Relaxed structures: Al0.5625Ga0.4375As0.8125Sb0.1875/GaAs on GaAs(001)

Each layer is strained to the substrate's lattice, and an alloy is one quasirandom cell.

A superlattice of the two layers (Al15As43Ga33Sb5), relaxed in r2SCAN:
96
Lattice="7.9917 0 0 0 7.9917 0 0 0 34.4761" pbc="T T T"
Al 3.893 0.003 0.704
Al 7.983 4.023 0.727
Al 0.096 7.969 0.659
Ga 4.004 3.999 0.767
As 1.974 4.025 2.146
As 6.017 4.032 2.197
As 1.974 7.965 2.206
Sb 6.01 7.972 2.206
Al 1.906 2.033 3.541
Al 1.991 5.956 3.649
Ga 6.095 2.097 3.671
Al 5.992 5.898 3.775
As 0.051 2.039 5.124
Sb 3.968 2.021 5.119
As 3.953 5.94 5.134
As 0.034 5.958 5.134
Al 0.096 0.004 6.502
Ga 0.016 3.998 6.615
Al 3.882 7.88 6.591
Ga 3.984 4.058 6.695
As 1.98 4.016 8.067
As 6.011 4.015 8.079
As 1.967 7.981 8.077
Sb 6.006 7.986 8.065
Ga 1.996 2.031 9.478
Al 1.985 5.977 9.497
Ga 5.993 2.089 9.579
Ga 6.01 5.917 9.598
As 0.034 2.035 10.958
As 3.961 2.034 10.955
As 0.039 5.952 10.956
As 3.963 5.958 10.954
Al 3.9 0.001 12.323
Al 0.09 7.977 12.298
Al 0.025 4.009 12.417
Ga 3.97 3.995 12.437
As 6.011 4.026 13.833
As 1.98 7.964 13.83
Sb 6.004 7.977 13.84
As 1.98 4.015 13.873
Al 1.906 1.986 15.22
Ga 6.088 2.098 15.309
Al 1.996 5.995 15.32
Al 5.989 5.897 15.404
As 0.029 2.014 16.776
Sb 3.981 2.01 16.78
As 0.018 5.976 16.775
As 3.973 5.971 16.789
Ga 0.026 4 18.219
Ga 7.99 7.987 18.189
Ga 3.973 4.074 18.31
Ga 4.004 7.903 18.272
As 6.016 4.013 19.648
As 1.981 7.974 19.646
As 6.017 7.969 19.649
As 1.977 4.013 19.694
Ga 5.996 1.996 21.044
Ga 1.997 1.987 21.062
Ga 1.976 6.005 21.095
Ga 6.022 5.99 21.083
As 4.001 1.994 22.468
As 7.988 1.994 22.474
As 0 5.996 22.518
As 4.001 5.996 22.473
Ga 4 0 23.889
Ga 7.99 0.008 23.905
Ga 0.001 3.986 23.901
Ga 3.998 3.995 23.885
As 2.002 0.003 25.306
As 5.991 0.003 25.307
As 2.002 3.992 25.306
As 5.992 3.992 25.306
Ga 2.001 1.997 26.72
Ga 5.992 1.996 26.718
Ga 1.999 5.994 26.717
Ga 5.994 5.996 26.714
As 3.999 1.995 28.127
As 7.99 1.995 28.128
As 3.999 5.997 28.129
As 7.99 5.997 28.129
Ga 0.002 0.001 29.549
Ga 3.994 0.003 29.543
Ga 4.006 3.993 29.53
Ga 7.982 3.996 29.534
As 2.002 3.994 30.917
As 2.003 0.006 30.964
As 5.989 0.006 30.959
As 5.99 3.991 30.961
Ga 2.011 5.969 32.34
Ga 1.998 2.028 32.355
Ga 5.993 1.996 32.387
Ga 5.985 5.997 32.365
As 0.014 5.977 33.742
As 0.015 2.017 33.79
As 3.979 2.015 33.795
As 3.984 5.983 33.789
